Relaxed point defects in Lu2CaRh2Si2Ge (Cmcm)

Each is one defect in a periodic cell, named by the atoms that it adds and removes. Nearby atoms may have rearranged, and its site needn't be the most stable one. Unless it was free, the lattice is the bulk crystal's, which may come from another functional.

One interstitial H atom (Ca6Ge6HLu12Rh12Si12), relaxed in r2SCAN with the lattice free:
49
Lattice="0 0 -13.7982 6.2249 -5.2515 13.7982 -6.2249 -5.2515 13.7982" pbc="T T T"
Si 0.002 -1.17 -6.394
Rh -2.067 -2.269 -5.936
Rh 2.084 -2.215 -5.894
Ge -2.067 -3.627 -3.455
Ge 2.029 -3.45 -3.455
Ca -0.111 -1.409 -3.455
Lu 4.158 -4.394 -1.693
Lu -4.155 -4.383 -1.572
Lu 0.02 -4.383 -1.572
Rh -2.067 -2.269 -0.974
Rh 2.084 -2.215 -1.015
Si 0.002 -1.17 -0.516
Si -2.067 -4.112 0.528
Si 2.1 -4.101 0.5
Rh 0.017 -3.048 1.021
Ca -2.067 -3.793 3.445
Ca 2.084 -3.793 3.445
Ge 0.006 -1.682 3.445
Lu -4.15 -6.115 5.333
Lu 0.015 -6.115 5.333
Lu 4.158 -6.12 5.34
Rh 0.017 -3.048 5.868
Si -2.067 -4.112 6.361
Si 2.1 -4.101 6.389
Si -2.067 -6.417 7.401
Si 2.089 -6.421 7.405
Rh 0.006 -7.467 7.904
Lu -4.155 -4.383 8.461
Lu 0.02 -4.383 8.461
Lu 4.158 -4.394 8.583
Ge 0.062 -8.702 10.344
Ca -2.067 -6.688 10.344
Ca 2.202 -6.66 10.344
H 4.158 -5.58 10.344
Rh 0.006 -7.467 12.783
Si -2.067 -6.417 13.286
Si 2.089 -6.421 13.283
Si -0.01 -9.352 14.298
Rh -2.067 -8.288 14.816
Rh 2.073 -8.299 14.82
Lu 4.158 -6.12 15.347
Lu -4.15 -6.115 15.354
Lu 0.015 -6.115 15.354
Ca 0.006 -9.045 17.243
Ge -2.067 -6.935 17.243
Ge 2.084 -6.933 17.243
Rh -2.067 -8.288 19.669
Rh 2.073 -8.299 19.666
Si -0.01 -9.352 20.187
